Relaxed point defects in Ag3InGa2Se6 (I-4)

Each is one defect in a periodic cell, named by the atoms that it adds and removes. Nearby atoms may have rearranged, and its site needn't be the most stable one. Unless it was free, the lattice is the bulk crystal's, which may come from another functional.

One interstitial C atom (Ag24CGa16In8Se48, charge +2), loosely relaxed in r2SCAN+rVV10:
97
Lattice="0 12.0545 0 12.0545 0 0 3.0136 3.0136 -16.8429" pbc="T T T"
Ga 11.98 12.343 -16.603
Ag 8.997 14.931 -16.557
Ag 8.519 8.86 -16.316
C 8.993 11.089 -15.785
Se 13.619 4.792 -15.588
Se 4.496 7.414 -15.563
Se 7.11 10.955 -15.63
Se 4.483 13.382 -15.575
Se 7.508 4.751 -15.474
Se 10.539 7.395 -15.481
Se 13.497 10.784 -15.543
Se 10.841 13.8 -15.113
Ag 6.196 2.829 -14.176
Ga 3.077 6.038 -14.164
Ga 2.999 12.048 -14.182
Ga 9.052 6.038 -14.121
Ag 6.067 8.922 -14.109
Ag 12.157 8.99 -14.124
Ga 9.582 12.031 -14.076
Ag 12.428 3.427 -13.759
Se 4.499 4.527 -12.925
Se 4.414 10.591 -12.879
Se 7.83 13.276 -12.895
Se 13.75 7.422 -12.781
Se 7.723 7.514 -12.755
Se 10.39 4.668 -12.691
Se 13.788 13.498 -12.734
Se 10.718 10.557 -12.601
Ag 6.052 5.972 -11.391
Ag 6.059 12.011 -11.415
In 9.052 2.904 -11.326
In 3.158 3.038 -11.256
Ag 12.138 6.035 -11.263
In 3.072 9.028 -11.278
In 9.132 9.06 -11.196
Ag 12.256 12.124 -11.141
Se 7.473 4.363 -9.872
Se 13.535 4.391 -9.802
Se 4.691 7.598 -9.848
Se 7.467 10.473 -9.813
Se 4.718 13.606 -9.818
Se 10.647 13.622 -9.775
Se 10.689 7.589 -9.738
Se 13.593 10.414 -9.728
Ga 6.113 2.967 -8.459
Ga 12.092 2.977 -8.475
Ag 9.053 5.916 -8.455
Ag 3.04 6.057 -8.461
Ga 6.076 9.021 -8.486
Ga 12.12 9.015 -8.436
Ag 9.042 12.028 -8.372
Ag 3.098 12.096 -8.388
Se 4.648 4.404 -7.17
Se 1.441 1.598 -7.09
Se 10.698 4.386 -7.084
Se 7.51 7.612 -7.14
Se 1.534 7.683 -7.056
Se 4.673 10.42 -7.098
Se 10.687 10.42 -7.082
Se 7.523 1.635 -7.016
In 6.032 6.042 -5.747
In 12.192 6.004 -5.724
Ag 3.049 3.063 -5.608
Ag 9.002 9.114 -5.576
In 6.061 12.043 -5.643
In 12.039 12.087 -5.644
Ag 9.034 3.183 -5.425
Ag 3.114 9.107 -5.447
Se 10.389 7.261 -4.265
Se 4.428 1.386 -4.157
Se 10.442 1.388 -4.078
Se 1.575 4.58 -4.09
Se 4.519 7.371 -4.09
Se 1.529 10.684 -4.098
Se 7.317 4.545 -4.006
Se 7.565 10.633 -4.045
Ga 9.334 5.415 -3.278
Ag 11.84 9.064 -2.935
Ga 3.026 5.997 -2.803
Ga 2.923 12.159 -2.806
Ag 11.987 3.054 -2.672
Ag 5.8 9.221 -2.749
Ga 8.996 12.071 -2.73
Ag 5.9 2.797 -2.528
Se 1.513 7.515 -1.664
Se 1.611 1.517 -1.357
Se 10.27 10.483 -1.425
Se 7.66 1.394 -1.263
Se 4.316 4.521 -1.338
Se 10.309 4.584 -1.317
Se 4.226 10.735 -1.343
Se 6.941 8.067 -0.584
Ga 2.689 9.16 -0.43
Ag 11.943 11.987 -0.066
Ga 2.96 2.999 -0.013
Ga 8.958 3 -0.037
Ag 0.018 6.139 -0.013

One interstitial C atom (Ag24CGa16In8Se48, charge +4), loosely relaxed in r2SCAN+rVV10:
97
Lattice="0 12.0545 0 12.0545 0 0 3.0136 3.0136 -16.8429" pbc="T T T"
Ag 9.191 3.043 -16.815
Ga 12.182 5.744 -16.794
Ag 3.139 9.163 -16.788
Ga 6.037 12.167 -16.802
Ag 14.981 14.941 -16.822
Ga 12.163 12.127 -16.694
Ag 8.295 8.76 -16.35
Se 10.754 7.677 -15.876
Se 4.402 7.268 -15.588
Se 7.564 4.693 -15.535
Se 10.533 13.344 -15.463
Se 13.574 4.551 -15.351
Se 13.659 10.773 -15.432
Se 4.542 13.461 -15.426
Se 7.475 10.883 -15.346
Ag 5.723 9.115 -14.351
Ag 6.07 3.061 -14.051
Ga 3.018 5.995 -14.062
Ag 12.129 9.15 -14.057
Ag 11.854 3.005 -13.983
Ga 3.074 12.148 -14.038
Ga 9.073 12.078 -13.992
Ga 8.351 5.665 -13.545
Se 7.671 7.814 -12.992
Se 13.647 7.461 -12.814
Se 13.684 13.58 -12.778
Se 4.451 4.654 -12.709
Se 10.308 4.686 -12.668
Se 4.393 10.648 -12.725
Se 10.461 10.608 -12.72
Se 7.703 13.555 -12.716
Ag 6.337 6.141 -11.502
Ag 6.082 12.065 -11.311
Ag 12.129 12.085 -11.31
In 3.047 3.038 -11.207
Ag 12.096 6.058 -11.25
In 3.031 9.001 -11.242
In 9.091 2.962 -11.078
In 9.092 9.067 -11.124
Se 4.704 7.551 -9.893
Se 7.39 4.439 -9.793
Se 13.491 4.454 -9.772
Se 13.489 10.44 -9.814
Se 7.432 10.47 -9.755
Se 4.611 13.61 -9.797
Se 10.65 7.587 -9.718
Se 10.707 13.592 -9.703
Ga 6 9.017 -8.475
Ga 5.958 3.008 -8.444
Ga 12.133 2.997 -8.418
Ag 3.102 6.043 -8.424
Ag 9.026 5.958 -8.382
Ga 12.114 9.032 -8.44
Ag 3.001 12.032 -8.407
Ag 9.033 12.021 -8.348
Se 7.422 1.623 -7.106
Se 10.696 4.407 -7.077
Se 7.43 7.624 -7.113
Se 1.556 7.71 -7.078
Se 4.597 10.406 -7.092
Se 10.696 10.437 -7.087
Se 1.488 1.626 -7.032
Se 4.51 4.318 -7.015
In 6.016 5.96 -5.76
In 12.115 6.102 -5.769
In 5.988 12.072 -5.68
Ag 9.101 2.947 -5.617
Ag 8.965 9.111 -5.642
In 12.117 12.028 -5.642
Ag 3.23 8.964 -5.369
Ag 2.807 3.083 -5.284
Se 7.659 4.616 -4.204
Se 10.6 7.619 -4.225
Se 10.488 1.346 -4.096
Se 4.456 1.407 -4.084
Se 1.663 10.659 -4.11
Se 7.585 10.692 -4.104
Se 4.615 7.258 -3.988
Se 1.437 4.841 -3.949
Ga 9.061 6.214 -3.219
Ag 12.43 2.709 -3.096
Ag 5.678 9.348 -3.034
Ag 6.071 3.028 -2.818
Ag 12.19 9.105 -2.676
Ga 9.052 12.023 -2.745
Ga 3.041 12.056 -2.726
Ga 3.059 6.038 -2.644
Se 7.738 1.54 -1.416
Se 4.313 4.372 -1.394
Se 10.337 10.47 -1.41
Se 1.642 1.371 -1.305
Se 1.784 7.594 -1.321
Se 4.374 10.664 -1.259
Se 10.085 4.816 -1.207
Se 7.841 7.154 -1.176
C 8.549 5.565 -0.437
Ga 2.937 2.93 -0.024

One interstitial C atom (Ag24CGa16In8Se48), loosely relaxed in r2SCAN+rVV10:
97
Lattice="0 12.0545 0 12.0545 0 0 3.0136 3.0136 -16.8429" pbc="T T T"
Ag 8.949 3.022 -16.781
Ag 15.016 9.091 -16.787
Ag 3.034 2.999 -16.728
Ag 9.494 9.376 -16.442
Se 7.471 4.844 -15.652
Se 13.558 4.699 -15.458
Se 4.46 7.36 -15.538
Se 7.506 10.724 -15.477
Se 13.541 10.785 -15.471
Se 10.528 13.397 -15.517
Se 10.658 7.334 -15.37
Se 4.569 13.392 -15.422
Ag 6.099 3.163 -14.192
Ga 8.97 6.036 -14.202
Ag 12.017 3.015 -14.105
Ga 3.006 6.054 -14.141
Ag 5.948 9.016 -14.14
Ga 3.015 12.081 -14.122
Ga 9.015 12.086 -14.146
Ag 12.076 9.139 -14.032
Se 4.394 4.613 -12.794
Se 10.349 4.602 -12.823
Se 7.629 7.48 -12.814
Se 13.673 7.472 -12.766
Se 4.382 10.628 -12.768
Se 7.616 13.536 -12.821
Se 13.671 13.509 -12.78
Se 10.378 10.669 -12.746
Ag 12.013 6.003 -11.352
In 3.014 3.034 -11.27
In 9.014 3.02 -11.267
Ag 6.036 6.03 -11.311
In 9.017 9.026 -11.258
Ag 6.046 12.071 -11.319
Ag 12.081 12.054 -11.289
In 3.01 9.039 -11.243
Se 7.423 4.424 -9.771
Se 13.446 4.433 -9.811
Se 4.599 7.606 -9.78
Se 10.62 7.602 -9.795
Se 7.409 10.435 -9.786
Se 13.462 10.443 -9.762
Se 4.59 13.648 -9.795
Se 10.617 13.653 -9.805
Ga 12.041 3.005 -8.463
Ga 5.999 3.001 -8.441
Ag 2.991 6.006 -8.39
Ag 8.999 6.047 -8.373
Ga 6.003 9.019 -8.424
Ga 12.039 9.011 -8.44
Ag 3.027 12.037 -8.37
Ag 9.038 12.031 -8.426
Se 1.408 1.622 -7.089
Se 7.409 1.572 -7.099
Se 4.594 4.393 -7.055
Se 10.642 4.42 -7.105
Se 1.41 7.637 -7.058
Se 10.627 10.422 -7.082
Se 7.39 7.628 -7.024
Se 4.589 10.399 -7.032
Ag 9.061 2.961 -5.601
In 5.964 6.014 -5.56
In 12.059 6.004 -5.614
In 6.017 12.025 -5.602
In 12.07 12.031 -5.647
Ag 2.942 3.072 -5.483
Ag 9.016 9.057 -5.5
Ag 3.079 8.92 -5.436
Se 7.683 4.649 -4.167
Se 10.462 1.334 -4.124
Se 4.415 1.384 -4.101
Se 10.476 7.397 -4.104
Se 1.601 10.654 -4.127
Se 1.483 4.629 -4.014
Se 7.573 10.658 -4.032
Se 4.397 7.269 -3.936
Ag 6.389 2.671 -3.026
Ag 12.05 9.046 -2.787
Ag 11.964 2.953 -2.712
Ga 9.055 6.03 -2.723
Ag 5.926 9.023 -2.719
Ga 9.094 12.004 -2.716
Ga 2.972 12.052 -2.72
Ga 2.923 5.91 -2.519
Se 1.606 1.448 -1.38
C 3.77 4.529 -1.372
Se 7.787 7.644 -1.43
Se 4.303 10.564 -1.355
Se 10.464 10.57 -1.355
Se 7.801 1.383 -1.272
Se 5.539 4.528 -1.313
Se 10.359 4.538 -1.348
Se 1.618 7.572 -1.332
Ga 2.915 3.138 -0.236
Ga 9.069 3.009 0.001
Ga 2.979 9.046 -0.009
Ga 9.087 9.113 -0.025

One interstitial C atom (Ag24CGa16In8Se48, charge -2), loosely relaxed in r2SCAN+rVV10:
97
Lattice="0 12.0545 0 12.0545 0 0 3.0136 3.0136 -16.8429" pbc="T T T"
Ga 5.959 6.013 -16.789
Ga 12.01 5.965 -16.83
Ag 8.933 9.115 -16.8
Ga 11.544 11.934 -16.832
Ag 14.952 14.816 -16.771
Ga 6.083 12.076 -16.732
Ag 3.033 8.958 -16.625
Se 10.321 13.729 -15.738
Se 10.383 7.24 -15.613
Se 14.165 11.204 -15.632
Se 13.588 4.665 -15.508
C 12.255 10.699 -15.464
Se 7.456 4.727 -15.407
Se 7.608 10.833 -15.352
Se 4.711 13.531 -15.359
Se 4.588 7.355 -15.337
Ag 12.603 8.552 -15.095
Ag 12.141 2.823 -14.183
Ga 9.295 12.242 -14.158
Ga 3.024 5.978 -14.1
Ga 8.996 6.032 -14.051
Ag 6.188 3.04 -13.867
Ag 6.213 9.01 -13.936
Ga 3.296 12.193 -13.866
Se 11.228 10.753 -13.755
Se 13.658 7.504 -12.898
Se 10.484 4.534 -12.841
Se 4.414 4.621 -12.678
Se 7.92 7.565 -12.605
Se 4.602 10.654 -12.574
Se 7.78 13.426 -12.648
Se 13.714 13.45 -12.615
In 9.512 9.677 -11.486
Ag 11.978 6.146 -11.351
Ag 11.733 11.863 -11.393
Ag 6.109 6.204 -11.347
In 2.996 9.059 -11.297
In 2.994 3.063 -11.164
In 9.083 3.081 -11.213
Ag 6.26 12.052 -11
Se 7.401 4.456 -9.782
Se 13.371 4.468 -9.78
Se 4.515 7.595 -9.765
Se 10.571 7.69 -9.813
Se 13.392 10.432 -9.835
Se 10.618 13.616 -9.758
Se 7.487 10.239 -9.668
Se 4.606 13.66 -9.737
Ga 12.027 8.955 -8.456
Ag 2.927 12.019 -8.453
Ga 6.016 3.028 -8.409
Ga 12.025 2.993 -8.417
Ag 2.922 6.014 -8.366
Ag 9.012 6.104 -8.434
Ga 5.932 9.019 -8.392
Ag 8.894 12.051 -8.42
Se 4.577 4.417 -7.058
Se 10.588 4.418 -7.078
Se 10.641 10.456 -7.115
Se 1.401 1.611 -7.041
Se 7.412 1.651 -7.006
Se 1.382 7.646 -6.988
Se 7.358 7.608 -7.012
Se 4.514 10.451 -7.03
In 6.014 5.971 -5.557
In 11.994 6.011 -5.579
Ag 9.081 9.015 -5.568
In 12.023 12.027 -5.609
In 5.959 12.069 -5.613
Ag 2.954 3.082 -5.477
Ag 9.104 2.996 -5.443
Ag 2.91 9.147 -5.43
Se 4.307 7.319 -4.151
Se 7.58 10.668 -4.161
Se 4.345 1.359 -4.062
Se 10.49 1.32 -4.007
Se 1.465 4.622 -3.991
Se 7.553 4.561 -4.026
Se 10.421 7.381 -4.024
Se 1.419 10.653 -3.949
Ag 5.794 9.158 -2.983
Ag 5.901 2.956 -2.651
Ga 2.952 6.006 -2.668
Ga 8.915 6.036 -2.676
Ga 9.043 11.928 -2.698
Ga 2.892 12.064 -2.671
Ag 11.96 3.019 -2.562
Ag 11.984 8.933 -2.515
Se 7.37 7.537 -1.621
Se 7.761 1.509 -1.469
Se 4.272 10.56 -1.396
Se 4.271 4.505 -1.309
Se 10.3 4.606 -1.251
Se 10.174 10.372 -1.27
Se 1.582 1.459 -1.241
Se 1.728 7.511 -1.242
Ag 5.775 0.321 -0.266

One interstitial C atom (Ag24CGa16In8Se48, charge -1, atomic moments summing to 0.6 μB), relaxed in r2SCAN+rVV10:
97
Lattice="0 12.0545 0 12.0545 0 0 3.0136 3.0136 -16.8429" pbc="T T T"
Ag 8.959 3.058 -16.804
Ga 12.065 6.013 -16.828
Ag 15.045 9.073 -16.8
Ag 3.058 15.039 -16.715
Ag 9.442 9.296 -16.432
Se 7.475 4.86 -15.654
Se 13.569 4.685 -15.463
Se 4.434 7.344 -15.497
Se 7.508 10.722 -15.472
Se 13.561 10.787 -15.487
Se 10.523 13.405 -15.534
Se 4.589 13.38 -15.414
Se 10.743 7.311 -15.28
Ag 6.102 3.186 -14.212
Ga 8.994 6.041 -14.234
Ag 5.945 9.018 -14.161
Ga 9.005 12.096 -14.176
Ag 12.007 3.029 -14.12
Ga 2.977 6.06 -14.121
Ga 3.021 12.075 -14.131
Ag 12.097 9.206 -14.006
Se 4.391 4.615 -12.789
Se 10.336 4.585 -12.815
Se 7.637 7.48 -12.834
Se 4.378 10.624 -12.762
Se 7.604 13.536 -12.832
Se 13.671 13.508 -12.797
Se 13.652 7.477 -12.73
Se 10.357 10.693 -12.741
In 3.02 3.024 -11.286
In 9.002 3.003 -11.272
Ag 6.053 6.033 -11.326
Ag 11.988 5.989 -11.348
In 9.002 9.033 -11.282
Ag 12.101 12.045 -11.3
Ag 6.047 12.071 -11.325
In 3.024 9.025 -11.239
Se 7.418 4.412 -9.77
Se 13.456 4.427 -9.828
Se 4.615 7.599 -9.772
Se 10.607 7.626 -9.802
Se 7.406 10.434 -9.79
Se 13.472 10.438 -9.768
Se 4.59 13.649 -9.796
Se 10.625 13.648 -9.818
Ga 12.045 3.011 -8.475
Ga 5.989 3.008 -8.424
Ag 2.993 5.995 -8.389
Ag 8.968 6.076 -8.386
Ga 5.999 9.03 -8.409
Ga 12.038 9.018 -8.444
Ag 3.026 12.038 -8.373
Ag 9.039 12.029 -8.433
Se 10.627 4.43 -7.156
Se 7.381 1.541 -7.1
Se 1.402 1.621 -7.094
Se 1.394 7.626 -7.071
Se 10.634 10.431 -7.08
Se 4.601 4.405 -7.033
Se 7.37 7.635 -7.012
Se 4.581 10.407 -7.021
Ag 9.112 2.883 -5.664
In 12.018 6.01 -5.624
In 6 12.023 -5.555
In 12.075 12.037 -5.632
Ag 2.941 3.066 -5.473
In 5.985 6 -5.504
Ag 9.014 9.054 -5.505
Ag 3.079 8.889 -5.437
Se 7.803 4.654 -4.259
Se 10.481 1.331 -4.097
Se 4.406 1.389 -4.085
Se 10.485 7.428 -4.085
Se 1.624 10.662 -4.135
Se 1.463 4.645 -4.045
Se 7.57 10.645 -4.012
Se 4.388 7.257 -3.927
Ag 6.354 2.758 -3.059
Ag 12.063 9.075 -2.797
Ag 11.992 2.981 -2.698
Ga 9.056 6.03 -2.724
Ag 5.926 8.988 -2.695
Ga 9.094 12.001 -2.694
Ga 2.968 12.062 -2.698
Ga 2.921 5.865 -2.502
Se 1.601 1.446 -1.355
Se 1.605 7.582 -1.358
Se 7.781 7.61 -1.39
Se 7.792 1.409 -1.312
C 3.702 4.544 -1.35
Se 5.553 4.526 -1.324
Se 10.352 4.533 -1.331
Se 4.299 10.559 -1.343
Se 10.471 10.572 -1.339
Ga 2.919 3.188 -0.234
Ga 2.977 9.019 -0.02
Ga 9.083 9.106 -0.037

One interstitial C atom (Ag24CGa16In8Se48, charge +1, atomic moments summing to 0.7 μB), loosely relaxed in r2SCAN+rVV10:
97
Lattice="0 12.0545 0 12.0545 0 0 3.0136 3.0136 -16.8429" pbc="T T T"
Ag 3.053 3.004 -16.753
Ag 8.959 3.008 -16.782
Ag 15.025 9.088 -16.799
Ag 9.488 9.371 -16.421
Se 7.481 4.842 -15.646
Se 13.571 4.692 -15.474
Se 4.46 7.395 -15.501
Se 7.505 10.729 -15.473
Se 13.541 10.775 -15.478
Se 10.528 13.399 -15.502
Se 10.634 7.305 -15.393
Se 4.563 13.381 -15.448
Ag 6.088 3.147 -14.195
Ga 8.964 6.023 -14.162
Ag 12.029 3.022 -14.103
Ga 3.002 6.037 -14.128
Ag 5.973 9.04 -14.108
Ag 12.061 9.123 -14.057
Ga 3.009 12.08 -14.124
Ga 9.016 12.091 -14.132
Se 4.396 4.604 -12.791
Se 10.357 4.591 -12.814
Se 7.633 7.483 -12.796
Se 13.67 7.474 -12.779
Se 4.375 10.636 -12.766
Se 10.383 10.66 -12.754
Se 7.611 13.537 -12.82
Se 13.674 13.511 -12.783
Ag 12.017 6.013 -11.353
In 3.014 3.027 -11.258
In 9.015 3.009 -11.253
Ag 6.037 6.026 -11.308
Ag 6.044 12.068 -11.321
Ag 12.083 12.056 -11.296
In 3.008 9.04 -11.241
In 9.027 9.034 -11.245
Se 7.424 4.424 -9.772
Se 13.438 4.432 -9.812
Se 4.599 7.605 -9.785
Se 10.626 7.601 -9.79
Se 7.41 10.442 -9.786
Se 13.46 10.447 -9.768
Se 4.596 13.64 -9.794
Se 10.619 13.641 -9.799
Ga 12.038 3.001 -8.461
Ga 6.005 2.997 -8.446
Ag 2.988 6.002 -8.403
Ag 9.002 6.043 -8.379
Ga 6.001 9.023 -8.433
Ga 12.046 9.013 -8.441
Ag 3.026 12.038 -8.38
Ag 9.033 12.027 -8.415
Se 1.406 1.615 -7.091
Se 7.42 1.587 -7.089
Se 4.588 4.391 -7.072
Se 10.636 4.417 -7.094
Se 1.425 7.643 -7.058
Se 10.63 10.419 -7.081
Se 7.4 7.637 -7.034
Se 4.581 10.395 -7.036
Ag 9.052 2.977 -5.568
In 5.955 6.026 -5.606
In 12.055 6.02 -5.635
In 6.02 12.02 -5.626
In 12.068 12.029 -5.649
Ag 2.96 3.051 -5.506
Ag 9.025 9.054 -5.504
Ag 3.078 8.929 -5.424
Se 10.457 1.33 -4.117
Se 4.421 1.381 -4.106
Se 7.655 4.678 -4.149
Se 10.489 7.406 -4.097
Se 1.597 10.662 -4.109
Se 1.48 4.597 -4.042
Se 7.566 10.651 -4.046
Se 4.411 7.263 -3.935
Ag 6.384 2.677 -3.034
Ag 12.052 9.054 -2.756
Ag 11.969 2.944 -2.707
Ga 9.068 6.041 -2.724
Ag 5.932 9.036 -2.711
Ga 9.072 12.001 -2.729
Ga 2.983 12.06 -2.719
Ga 2.9 5.894 -2.594
Se 1.645 1.497 -1.368
C 3.751 4.535 -1.365
Se 10.367 4.54 -1.357
Se 7.769 7.626 -1.423
Se 4.305 10.567 -1.355
Se 7.786 1.402 -1.274
Se 5.5 4.551 -1.338
Se 1.641 7.536 -1.347
Se 10.437 10.573 -1.344
Ga 2.901 3.159 -0.149
Ga 9.089 3.008 -0.007
Ga 2.989 9.041 -0.018
Ga 9.071 9.106 -0.007

One interstitial C atom (Ag24CGa16In8Se48, charge +3, atomic moments summing to 0.6 μB), relaxed in r2SCAN+rVV10:
97
Lattice="0 12.0545 0 12.0545 0 0 3.0136 3.0136 -16.8429" pbc="T T T"
Ag 9.201 3.026 -16.796
Ga 12.138 5.811 -16.841
Ag 3.149 9.165 -16.78
Ga 12.127 12.05 -16.767
Ga 6.036 12.157 -16.806
Ag 14.969 14.959 -16.79
Ag 8.355 8.676 -16.301
Se 10.784 7.675 -15.824
Se 4.434 7.276 -15.552
Se 7.556 4.685 -15.545
Se 10.57 13.336 -15.471
Se 13.549 4.604 -15.395
Se 13.641 10.762 -15.439
Se 7.511 10.862 -15.402
Se 4.54 13.45 -15.43
Ag 5.748 9.154 -14.351
Ag 6.064 3.052 -14.058
Ga 3.008 5.998 -14.079
Ga 3.044 12.137 -14.066
Ag 11.879 3.031 -14.027
Ag 12.139 9.15 -14
Ga 9.081 12.081 -14.039
Ga 8.373 5.681 -13.583
Se 7.664 7.805 -12.972
Se 13.679 7.457 -12.786
Se 13.684 13.593 -12.793
Se 4.44 4.643 -12.726
Se 10.314 4.685 -12.684
Se 10.454 10.637 -12.716
Se 4.386 10.666 -12.733
Se 7.708 13.547 -12.739
Ag 6.32 6.121 -11.514
Ag 12.089 6.065 -11.256
Ag 6.088 12.071 -11.324
Ag 12.144 12.093 -11.316
In 3.051 3.032 -11.217
In 3.054 8.999 -11.244
In 9.096 2.954 -11.105
In 9.101 9.082 -11.135
Se 4.715 7.549 -9.883
Se 7.398 4.426 -9.807
Se 13.486 4.444 -9.786
Se 13.502 10.44 -9.821
Se 7.43 10.47 -9.757
Se 4.616 13.611 -9.795
Se 10.65 7.599 -9.718
Se 10.707 13.595 -9.709
Ga 6.006 9.017 -8.467
Ga 5.972 3.004 -8.444
Ga 12.131 2.998 -8.419
Ag 3.088 6.042 -8.435
Ag 9.021 5.958 -8.392
Ga 12.118 9.043 -8.443
Ag 3 12.037 -8.402
Ag 9.029 12.027 -8.35
Se 7.422 1.62 -7.091
Se 10.694 4.41 -7.08
Se 7.432 7.621 -7.109
Se 1.544 7.704 -7.078
Se 4.596 10.404 -7.086
Se 10.698 10.445 -7.088
Se 1.484 1.629 -7.025
Se 4.521 4.327 -7.031
In 12.098 6.107 -5.751
In 6.016 5.963 -5.745
In 5.99 12.063 -5.664
Ag 9.106 2.958 -5.602
Ag 8.983 9.1 -5.64
In 12.115 12.031 -5.63
Ag 3.21 8.966 -5.373
Ag 2.846 3.075 -5.289
Se 7.639 4.61 -4.197
Se 10.578 7.592 -4.2
Se 10.483 1.339 -4.091
Se 4.465 1.402 -4.068
Se 1.654 10.656 -4.096
Se 7.586 10.67 -4.102
Se 1.444 4.821 -3.97
Se 4.591 7.262 -3.992
Ga 9.067 6.158 -3.158
Ag 12.407 2.719 -3.073
Ag 5.684 9.332 -3.01
Ag 6.068 3.047 -2.771
Ag 12.162 9.104 -2.671
Ga 9.048 12.006 -2.737
Ga 3.038 12.058 -2.72
Ga 3.036 6.038 -2.645
Se 7.729 1.514 -1.423
Se 4.284 4.386 -1.39
Se 10.342 10.482 -1.391
Se 1.631 1.368 -1.298
Se 1.772 7.6 -1.328
Se 4.37 10.665 -1.255
Se 10.114 4.861 -1.195
Se 7.823 7.197 -1.183
C 8.539 5.61 -0.424
Ga 2.924 2.935 -0.022

One interstitial P atom (Ag24Ga16In8PSe48, charge -1), loosely relaxed in r2SCAN+rVV10:
97
Lattice="0 12.0545 0 12.0545 0 0 3.0136 3.0136 -16.8429" pbc="T T T"
Ag 15.049 3.172 -16.774
Ag 8.965 3.36 -16.823
Ga 12.118 6.075 -16.833
Ga 12.108 12.033 -16.799
Ga 6.634 12.716 -15.988
Se 4.219 12.979 -15.907
Se 10.505 7.374 -15.592
Se 4.341 7.509 -15.601
Se 7.365 4.992 -15.509
Se 10.489 13.261 -15.548
Se 13.511 4.739 -15.383
Se 13.505 10.605 -15.44
Se 7.671 10.646 -15.349
Ag 4.768 3.001 -14.497
Se 7.356 14.33 -14.252
Ag 11.924 2.913 -14.201
Ga 9.023 6.08 -14.183
Ag 12.111 8.795 -14.166
Ag 5.949 8.992 -14.15
Ga 3.017 6.107 -14.134
Ga 2.95 11.962 -14.11
Ga 9.336 11.781 -13.956
Se 10.325 4.531 -12.834
Se 7.713 7.552 -12.78
Se 13.68 13.516 -12.813
Se 4.398 4.731 -12.701
Se 13.685 7.39 -12.654
Se 4.379 10.597 -12.734
Se 10.75 10.403 -12.615
P 7.945 12.974 -12.531
In 9.062 2.798 -11.304
In 3.02 3.028 -11.262
Ag 11.96 5.878 -11.316
Ag 6.247 6.025 -11.269
Ag 6.07 12.042 -11.329
In 3.039 8.992 -11.189
In 9.108 9.019 -11.161
Ag 12.208 12.076 -11.196
Se 7.518 4.296 -9.805
Se 4.69 7.563 -9.774
Se 4.614 13.626 -9.804
Se 13.478 4.398 -9.742
Se 10.681 7.547 -9.713
Se 7.464 10.423 -9.712
Se 13.538 10.398 -9.676
Se 10.716 13.61 -9.703
Ga 6.06 2.953 -8.438
Ga 12.115 2.956 -8.355
Ag 9.044 5.921 -8.391
Ag 3.041 6.01 -8.39
Ga 6.07 8.973 -8.378
Ga 12.088 8.973 -8.369
Ag 3.083 12.044 -8.338
Ag 9.107 12.007 -8.331
Se 4.673 4.385 -7.08
Se 1.479 1.57 -6.978
Se 7.455 1.56 -7.037
Se 10.681 4.367 -7.027
Se 1.472 7.61 -7.003
Se 7.513 7.583 -7.037
Se 4.664 10.394 -7.021
Se 10.714 10.406 -6.995
In 6.072 5.99 -5.58
In 12.083 5.993 -5.571
Ag 3.091 3.043 -5.473
Ag 9.036 3.012 -5.481
Ag 9.008 9.098 -5.464
In 6.068 12.005 -5.54
In 12.154 11.986 -5.5
Ag 2.95 9.166 -5.421
Se 4.443 7.391 -4.171
Se 4.429 1.3 -4.051
Se 10.468 1.314 -4.086
Se 1.56 4.588 -4.052
Se 10.471 7.388 -4.096
Se 7.574 4.58 -4.001
Se 7.557 10.615 -3.938
Se 1.501 10.599 -3.826
Ga 2.974 6.06 -2.755
Ag 12.006 2.934 -2.695
Ga 9.065 5.981 -2.728
Ga 9.106 11.967 -2.669
Ag 6.025 2.838 -2.636
Ag 5.904 8.901 -2.615
Ga 3.017 12.021 -2.591
Ag 12.067 8.617 -2.411
Se 4.388 4.555 -1.493
Se 7.799 7.535 -1.394
Se 7.846 1.485 -1.32
Se 1.72 1.562 -1.31
Se 10.437 4.559 -1.341
Se 2.075 7.601 -1.268
Se 10.463 10.505 -1.321
Se 4.473 10.636 -1.239
Ag 12.096 6.379 -0.32
Ga 2.962 3.275 -0.068
Ag 6.016 6.099 -0.143
